Relaxed structures: amorphous Sn62Al25Ga8Zr5 oxide

A learned potential made each cell by melting and quenching, and DFT then relaxed it at 0 K.

A cell of the glass, with its volume free (Al9Ga3O66Sn22Zr2), relaxed in r2SCAN+rVV10:
102
Lattice="10.768 0 0 0 10.768 0 0 0 10.768" pbc="T T T"
O 0.668 7.245 0.126
O 5.534 8.436 0.075
Al 1.568 0.34 0.181
O 8.308 8.718 0.47
Sn 1.566 5.47 0.818
O 0.241 9.945 0.783
Sn 6.235 1.478 1.01
O 5.184 3.239 1.043
O 8.185 4.107 1.033
Sn 3.228 2.474 1.504
O 4.681 6.288 1.467
O 4.396 0.776 1.659
Sn 6.113 4.924 1.653
Al 9.084 5.891 1.708
O 1.62 1.182 1.824
Sn 0.625 8.356 1.838
Sn 6.768 8.396 1.773
O 6.569 10.431 1.893
O 9.131 0.294 2.031
O 2.746 4.358 2.02
O 10.759 5.153 2.128
O 7.383 6.498 2.147
O 2.21 7.277 2.234
Al 8.588 3.149 2.46
O 9.803 7.393 2.559
O 7.238 2.072 2.747
Al 3.851 7.11 2.807
O 10.221 2.709 2.874
O 4.949 8.516 2.881
Sn 0.029 0.761 3.011
Ga 4.598 10.338 3.069
O 0.594 9.619 3.444
O 3.728 2.568 3.498
O 8.515 4.588 3.49
O 7.884 8.978 3.52
Sn 7.69 0.204 3.591
O 5.733 4.642 3.611
Sn 0.099 4.287 4.046
O 3.024 10.559 4.033
Al 3.811 4.32 4.071
O 3.599 6.129 4.25
Al 2.751 1.478 4.448
O 5.794 0.204 4.461
Al 7.173 5.155 4.542
Sn 9.339 7.823 4.468
O 9.275 0.707 4.695
O 1.012 1.425 4.656
O 1.97 3.932 4.766
O 7.681 6.796 4.959
Ga 1.667 9.447 5.092
O 10.176 5.812 5.172
O 0.339 8.081 5.405
O 3.194 8.631 5.724
O 10.058 3.335 5.767
O 4.396 4.027 5.773
O 3.372 1.512 6.068
O 7.452 4.491 6.196
O 5.524 6.537 6.246
O 8.686 8.924 6.173
Sn 5.015 0.37 6.347
Sn 10.449 1.388 6.265
Sn 3.543 6.79 6.277
O 0.59 10.373 6.576
Sn 7.075 7.728 6.689
Sn 2.673 3.526 6.773
Sn 9.344 4.937 6.822
O 5.949 9.427 6.903
O 6.296 1.784 7.028
O 2.344 5.463 7.117
Sn 10.418 8.64 7.275
Zr 5.71 4.051 7.378
O 1.11 2.476 7.54
O 9.053 6.774 7.634
O 1.326 7.829 7.89
O 9.338 1.602 7.982
O 4.235 0.025 8.239
O 3.989 2.961 8.211
O 4.975 5.386 8.479
Sn 7.397 1.577 8.717
O 6.921 7.708 8.731
O 4.098 7.98 8.696
O 9.551 4.284 8.768
O 7.133 3.577 8.911
Sn 5.61 9.399 8.99
O 9.758 9.046 9.126
Al 4.007 1.525 9.182
Sn 0.074 2.797 9.23
O 7.411 10.373 9.159
Ga 8.624 7.625 9.645
Sn 2.165 8.039 9.598
O 5.606 1.358 9.892
Al 8.073 4.667 10.027
Sn 4.912 6.577 10.038
O 0.099 1.042 10.119
O 2.92 6.255 10.26
O 2.78 1.653 10.41
O 1.083 3.887 10.489
O 6.524 5.514 10.539
O 2.569 9.724 10.48
O 9.028 6.111 10.63
O 8.086 1.566 10.725
Zr 9.169 10.511 10.692

A cell of the glass, with its volume free (Al9Ga3O66Sn22Zr2), relaxed in r2SCAN+rVV10:
102
Lattice="10.6097 0 0 0 10.6097 0 0 0 10.6097" pbc="T T T"
Sn 5.832 3.923 0.061
Zr 2.195 9.917 0.129
O 4.46 2.327 0.343
Sn 0.026 2.484 0.469
O 0.636 5.899 0.563
O 2.514 7.865 0.678
O 9.111 9.79 0.724
Al 0.731 7.634 0.93
O 1.001 0.857 1.037
O 8.73 1.871 1.093
Sn 4.035 6.655 1.053
O 3.134 4.889 1.349
O 5.501 8.189 1.347
O 5.726 5.501 1.367
O 9.752 7.336 1.907
O 3.233 10.392 1.949
O 6.219 3.052 2.008
Sn 9.995 5.303 2.041
O 0.446 3.531 2.133
Sn 4.514 1.386 2.168
O 1.019 9.025 2.177
O 6.334 0.558 2.386
Al 7.555 1.914 2.387
O 8.355 4.409 2.565
Sn 9.575 9.352 2.561
O 2.713 2.231 2.695
Ga 1.339 0.888 2.88
Sn 2.398 4.223 3.026
O 3.823 7.223 3.039
Sn 6.46 4.824 3.09
Ga 5.632 8.044 3.146
O 0.956 5.709 3.35
O 7.711 9.081 3.367
O 10.132 0.644 3.485
Sn 2.79 8.898 3.5
O 4.546 4.604 3.944
O 6.568 6.695 3.988
O 4.735 9.439 3.972
O 7.743 1.69 4.129
O 4.769 1.486 4.247
O 1.763 10.406 4.384
O 10.134 8.356 4.468
Zr 6.367 10.603 4.466
Al 0.383 6.691 4.7
O 2.18 3.395 4.936
O 9.223 6.063 4.854
O 7.022 4.371 5.044
O 1.906 7.734 4.977
Sn 8.152 7.78 4.966
O 10.034 3.449 5.228
Sn 9.338 1.493 5.329
Al 8.682 4.55 5.648
O 6.607 8.836 5.609
Sn 3.485 1.963 5.727
Ga 0.335 9.753 5.688
Sn 5.218 5.039 5.806
O 8.889 10.155 5.779
Al 0.968 3.883 6.2
O 0.84 5.68 6.158
O 3.371 0.078 6.325
O 6.455 0.46 6.486
O 0.392 0.953 6.469
O 5.055 3.128 6.483
O 3.547 5.6 6.68
Sn 2.079 7.128 6.923
O 8.37 2.263 6.972
O 8.349 7.806 7.085
Al 7.457 9.56 7.074
O 0.592 8.614 7.192
O 2.345 2.677 7.324
O 8.409 4.662 7.398
Sn 6.418 2.098 7.545
O 5.903 6.007 7.458
O 3.666 8.032 7.591
O 0.145 3.5 7.788
Sn 4.227 9.944 7.902
Al 0.834 1.676 8.061
O 6.041 9.15 8.143
O 4.728 1.352 8.373
Al 4.222 6.067 8.381
O 8.639 10.078 8.424
Al 8.989 3.233 8.498
Sn 7.689 6.2 8.46
O 2.249 6.102 8.723
O 9.898 6.415 8.728
Sn 9.737 8.409 8.708
O 2.052 0.775 9.108
Sn 3.33 2.53 9.24
O 4.441 4.274 9.163
O 9.992 1.593 9.262
O 7.382 2.416 9.285
Sn 0.671 5.061 9.35
O 7.832 7.767 9.715
O 4.872 6.909 9.81
O 7.288 4.902 9.874
O 3.997 9.667 9.879
O 1.643 3.324 10.004
Sn 8.31 0.553 10.148
O 9.682 4.005 10.091
O 0.558 8.718 10.07
Sn 6.03 8.714 10.129
O 6.475 0.008 10.406

A cell of the glass, with its volume free (Al9Ga3O64Sn22Zr), relaxed in r2SCAN+rVV10:
99
Lattice="10.5618 0 0 0 10.5618 0 0 0 10.5618" pbc="T T T"
Al 3.458 1.892 0.014
Sn 9.426 8.087 0.095
O 9.7 1.644 0.233
O 4.428 3.502 0.201
Al 1.804 6.547 0.171
O 6.68 2.276 0.532
Sn 0.111 3.471 0.732
O 3.612 6.167 0.778
O 8.467 9.553 1.122
Sn 7.917 0.926 1.232
O 0.994 5.2 1.184
O 0.957 7.595 1.495
O 3.644 9.163 1.487
O 6.184 4.802 1.641
O 4.206 1.569 1.665
O 6.052 7.531 1.686
Al 5.298 3.108 1.76
O 8.874 7.226 1.877
O 9.252 4.306 2.006
O 1.109 2.623 2.286
O 0.787 10.243 2.336
O 6.508 10.366 2.321
Sn 4.717 6.081 2.462
Ga 4.616 10.525 2.463
Sn 10.36 6.087 2.595
O 3.982 4.123 2.66
Sn 2.111 8.744 2.745
Zr 7.441 8.601 2.873
O 8.757 1.312 3.044
O 6.481 2.78 3.106
Sn 7.54 4.578 3.153
Sn 0.17 1.211 3.425
O 3.243 7.085 3.511
Sn 2.277 3.772 3.56
O 3.362 9.908 3.846
O 1.059 5.307 3.937
O 6.196 5.958 3.943
O 9.032 5.782 4.17
O 5.356 0.724 4.349
O 0.958 7.895 4.346
O 6.005 8.583 4.379
O 2.698 2.092 4.481
O 8.672 8.967 4.524
Sn 7.149 1.748 4.688
O 0.361 2.813 4.813
O 8.08 3.523 4.892
O 3.291 4.839 5.033
O 0.594 0.163 5.099
Al 4.195 1.705 5.227
Ga 10.389 9.032 5.228
Sn 2.186 6.541 5.394
Sn 4.524 9.613 5.445
Ga 6.033 7.006 5.475
Sn 9.745 4.415 5.58
O 8.346 0.798 5.895
O 5.341 2.816 5.852
O 4.221 7.729 6.054
O 3.404 0.574 6.331
Sn 1.478 1.567 6.317
O 0.616 5.537 6.499
Sn 4.296 4.292 6.697
O 5.841 5.574 6.653
Sn 7.972 9.553 6.718
O 5.994 10.202 6.674
O 7.193 7.657 6.84
O 9.839 8.744 6.977
O 1.782 8.059 7.075
O 10.268 3.065 7.221
O 2.447 3.16 7.192
O 8.546 5.028 7.224
O 3.036 5.834 7.268
O 0.812 0.569 7.864
Sn 3.554 7.605 8.031
Sn 1.16 4.424 8.135
Sn 7.071 6.089 8.2
Al 0.481 8.354 8.252
O 7.079 2.109 8.369
Sn 8.598 3.36 8.402
O 4.061 9.473 8.417
O 4.776 4.14 8.58
Sn 5.835 0.029 8.657
O 7.724 9.965 8.673
O 4.752 1.539 9.311
O 5.185 6.71 9.278
O 7.181 4.459 9.425
Al 5.909 2.997 9.495
O 10.122 4.183 9.497
O 2.299 5.234 9.537
O 0.117 6.994 9.457
O 10.557 9.454 9.648
Sn 0.762 0.728 9.804
O 7.69 7.348 9.789
O 2.546 7.969 9.783
Al 4.057 5.073 9.958
O 1.689 2.567 10.167
O 2.623 0.283 10.347
Al 3.598 9.374 10.269
O 5.491 9.422 10.356
Al 6.1 7.777 10.507

A cell of the glass, with its volume free (Al9Ga3O66Sn22Zr2), relaxed in r2SCAN+rVV10:
102
Lattice="10.7031 0 0 0 10.7031 0 0 0 10.7031" pbc="T T T"
O 7.202 0.963 0.099
O 9.864 7.062 0.084
Al 1.762 10.325 0.204
Zr 9.321 4.984 0.28
O 0.956 8.789 0.3
O 3.231 4.442 0.367
O 7.699 3.664 0.562
O 3.47 0.136 0.684
Zr 3.708 2.484 0.698
O 1.703 2.465 0.953
O 0.617 4.842 0.96
O 3.882 7.667 1.087
Sn 9.766 8.811 1.147
Sn 10.606 1.565 1.327
O 5.37 5.588 1.399
Al 4.38 9.359 1.38
O 5.584 2.507 1.637
O 9.332 0.041 1.725
Al 6.539 1 1.807
O 1.202 0.008 1.953
O 8.471 5.713 2.041
Al 1.564 3.888 2.154
Sn 6.728 4.31 2.152
O 5.692 10.206 2.25
O 0.095 7.992 2.706
O 8.318 8.547 2.685
O 3.155 2.897 2.787
O 0.036 2.97 2.846
O 2.387 5.424 2.87
Sn 4.299 6.242 3.059
O 3.407 9.315 3.123
O 7.526 1.219 3.2
O 5.579 7.68 3.309
Sn 1.404 9.463 3.512
Sn 9.188 6.883 3.584
Sn 8.535 10.341 3.649
O 7.926 3.767 3.67
O 5.458 4.615 3.779
O 10.429 5.278 4.052
Al 9.632 3.577 4.178
Sn 5.231 9.38 4.207
Sn 3.22 2.079 4.521
O 10.348 10.232 4.469
O 1.912 0.603 4.679
Sn 1.626 5.71 4.729
O 7.542 6.429 4.735
O 1.48 7.853 4.801
O 4.763 0.574 4.865
O 3.574 6.206 5.041
O 7.172 9.69 5.048
O 9.598 2.022 5.138
O 1.902 3.641 5.196
Sn 6.845 4.544 5.264
O 9.431 7.957 5.491
Sn 0.288 0.842 5.949
O 8.806 4.225 5.925
O 6.779 2.553 6.034
O 5.382 8.202 6.093
Sn 7.456 7.903 6.171
O 4.027 2.624 6.316
O 0.656 5.979 6.533
Sn 0.492 7.996 6.562
Sn 5.426 1.214 6.679
Ga 8.519 2.424 6.792
O 5.939 5.48 6.78
Sn 4.165 6.734 6.95
O 0.973 9.881 6.854
Sn 2.326 3.462 7.232
O 1.705 1.451 7.346
O 0.158 3.395 7.343
O 2.671 8.097 7.281
Sn 9.789 5.069 7.479
O 8.329 6.458 7.536
O 9.613 1.071 7.586
O 3.17 5.151 7.631
Al 2.604 9.858 7.586
O 4.263 10.617 7.665
O 7.597 8.733 8.04
O 6.804 1.006 8.184
O 8.123 3.52 8.373
O 10.4 7.875 8.414
Ga 6.619 5.521 8.57
O 5.139 6.833 8.843
Sn 0.22 2.022 8.911
Al 8.692 7.572 9.141
O 1.933 3.204 9.231
O 10.649 5.21 9.28
O 2.536 10.074 9.301
Sn 7.085 10.104 9.45
O 5.603 4.249 9.47
Al 4.154 0.047 9.566
O 4.691 1.746 9.732
Sn 6.76 2.659 9.716
O 2.261 6.351 9.818
O 7.836 6.107 9.86
Ga 0.79 7.383 9.854
O 0.406 0.569 10.248
Al 1.588 4.71 10.157
O 5.327 9.582 10.202
O 8.486 9.024 10.293
O 9.895 2.807 10.507
Sn 4.216 6.16 10.486

A cell of the glass, with its volume free (Al8Ga2O63Sn22Zr2), relaxed in r2SCAN+rVV10:
97
Lattice="10.7218 0 0 0 10.7218 0 0 0 10.7218" pbc="T T T"
O 3.707 4.766 0.011
O 8.954 5.988 0.284
O 3.597 10.299 0.427
O 0.797 4.556 0.704
O 2.726 8.056 0.729
O 5.792 8.459 0.708
O 0.159 1.26 0.92
Sn 2.089 6.18 0.881
Sn 7.108 10.004 1.031
O 6.25 3.17 1.104
Zr 7.124 6.857 1.056
O 9.191 3.389 1.645
Sn 4.312 3.876 1.64
O 8.226 0.775 1.765
O 3.342 2.204 1.916
Sn 9.9 5.167 1.85
O 5.516 6.035 1.925
O 0.353 6.822 1.906
Sn 4.183 9.075 1.851
O 8.124 8.439 1.997
O 10.595 9.582 1.967
O 2.984 5.353 2.484
Sn 7.635 2.696 2.557
Sn 10.182 0.669 2.692
O 8.123 5.949 2.715
O 5.808 10.103 2.671
Zr 10.009 8.163 3.141
Al 2.72 1.316 3.251
O 3.066 10.279 3.283
O 5.141 4.055 3.45
O 4.083 7.923 3.52
O 9.086 1.904 3.817
Sn 4.587 6.008 3.76
O 1.052 1.231 3.901
O 6.314 1.703 4.102
O 10.116 5.766 4.104
O 1.274 7.845 4.259
Ga 6.063 10.543 4.39
O 7.64 3.834 4.508
O 9.952 10.047 4.501
O 3.503 2.138 4.644
Al 5.11 2.837 4.639
Sn 8.115 5.839 4.787
O 8.673 7.831 4.883
Sn 2.908 8.992 4.869
Sn 1.171 5.975 5.034
O 3.169 5.422 5.124
O 6.081 6.14 5.217
Sn 8.04 2.008 5.494
O 4.824 9.879 5.546
O 7.566 10.691 5.466
O 0.948 4.085 5.555
Sn 0.45 0.536 5.779
Al 8.634 9.313 5.881
Sn 2.735 3.464 6.036
O 4.984 3.521 6.217
O 3.644 7.789 6.294
O 1.683 9.783 6.29
O 9.838 1.891 6.403
O 1.891 1.773 6.828
O 1.131 6.803 6.908
O 7.976 5.485 6.982
Sn 5.994 5.034 7.133
O 9.905 9.808 7.076
Sn 5.311 8.655 7.164
O 7.373 8.683 7.183
O 7.482 2.664 7.257
O 3.199 4.603 7.675
Sn 2.958 6.59 7.891
O 5.052 6.686 7.941
Sn 0.552 8.555 7.874
Sn 9.307 2.623 8.273
O 9.596 7.504 8.46
Al 1.811 1.499 8.58
O 10.401 4.37 8.555
O 2.459 8.352 8.667
O 5.248 9.75 8.723
O 0.082 1.321 8.822
Al 8.055 8.414 8.82
O 5.731 4.247 8.947
Sn 8.781 5.681 9.01
O 2.76 0.179 9.069
O 4.712 2.011 9.25
Ga 3.912 3.708 9.207
O 2.114 3.017 9.366
O 8.361 1.335 9.51
O 8.165 3.823 9.532
O 1.778 5.978 9.537
O 7.259 7.008 9.551
Al 4.509 0.278 9.731
Al 1.042 4.352 9.686
O 0.549 9.478 9.764
Sn 6.638 2.469 9.857
Al 2.353 9.425 10.125
O 8.413 9.538 10.147
Sn 9.935 0.189 10.299
O 6.056 0.626 10.707

A cell of the glass, with its volume free (Al9Ga3O66Sn22Zr2), relaxed in r2SCAN+rVV10:
102
Lattice="10.6563 0 0 0 10.6563 0 0 0 10.6563" pbc="T T T"
O 1.667 4.892 0.039
O 8.424 1.406 0.149
Sn 2.195 7.831 0.219
Ga 9.817 9.234 0.341
O 9.834 7.362 0.359
Ga 2.153 0.142 0.513
Sn 8.491 3.307 0.656
O 0.428 1.048 0.754
O 0.957 9.299 0.81
Sn 4.919 1.983 0.941
Sn 1.152 3.045 0.869
Sn 5.222 7.727 1.213
O 3.814 3.773 1.253
O 8.723 5.25 1.266
O 7.207 7.194 1.383
O 3.54 0.583 1.706
O 6.781 3.357 1.792
O 8.886 9.905 1.835
O 1.556 6.768 1.925
O 3.419 8.387 1.861
O 9.879 2.895 2.036
Sn 10.291 6.414 2.246
O 5.04 5.906 2.269
Sn 9.766 0.947 2.494
O 5.961 9.248 2.538
Sn 6.956 5.356 2.57
O 1.748 3.446 2.705
O 5.56 1.46 2.872
Sn 3.428 4.749 2.952
Sn 7.786 8.574 3.138
O 9.575 7.829 3.294
Al 2.55 7.735 3.38
Sn 4.483 10.395 3.462
O 10.139 5.042 3.646
O 0.632 0.938 3.735
O 8.236 1.231 3.708
Al 6.862 2.409 3.721
O 7.076 6.804 3.96
O 2.724 6.124 4.147
O 1.31 8.748 4.087
O 7.209 4.148 4.17
O 3.86 3.388 4.317
O 3.972 8.504 4.25
Sn 2.085 2.332 4.456
O 2.988 0.53 4.553
O 8.057 9.378 4.971
O 6.724 1.743 5.415
O 1.591 4.067 5.416
Zr 0.931 10.126 5.377
Al 8.031 0.453 5.485
Sn 10.51 5.114 5.549
O 5.079 5.408 5.467
O 5.219 10.275 5.533
Sn 6.998 5.692 5.71
O 9.736 0.615 5.948
O 8.921 6.35 6.027
Sn 4.147 8.634 6.23
O 1.425 1.572 6.292
Zr 3.411 4.951 6.268
Sn 5.199 1.301 6.631
O 10.539 8.655 6.731
O 3.851 2.765 6.797
O 3.109 6.987 6.79
O 6.602 7.416 6.783
Sn 8.521 8.368 6.801
O 2.276 9.337 6.754
O 10.009 3.607 6.855
O 0.844 6.058 6.995
Al 10.399 1.801 7.05
O 7.305 4.352 7.177
Al 1.455 7.769 7.29
O 7.58 10.296 7.268
O 4.957 8.831 8.017
O 3.98 0.533 8.141
O 6.377 1.999 8.07
Al 8.717 3.809 8.129
Sn 2.53 1.931 8.16
O 4.57 5.02 8.152
O 9.01 1.952 8.311
O 2.223 4.024 8.344
O 0.699 1.241 8.539
Ga 6.061 3.898 8.534
Al 6.187 7.671 8.627
O 8.032 8.015 8.806
Sn 0.732 5.27 8.889
O 9.438 5.41 8.855
Sn 7.516 0.634 9.066
O 1.376 7.243 9.1
Al 4.617 9.946 9.393
O 9.41 10.266 9.542
O 7.659 3.865 9.621
O 6.377 6.126 9.56
Al 10.081 1.332 9.783
O 4.969 3.177 9.91
Sn 3.691 4.73 9.987
O 3.027 9.571 10.05
O 10.345 3.227 10.109
Sn 8.227 6.472 10.156
O 5.702 8.651 10.196
O 5.728 0.519 10.281
O 2.567 1.94 10.336
O 3.82 6.641 10.581
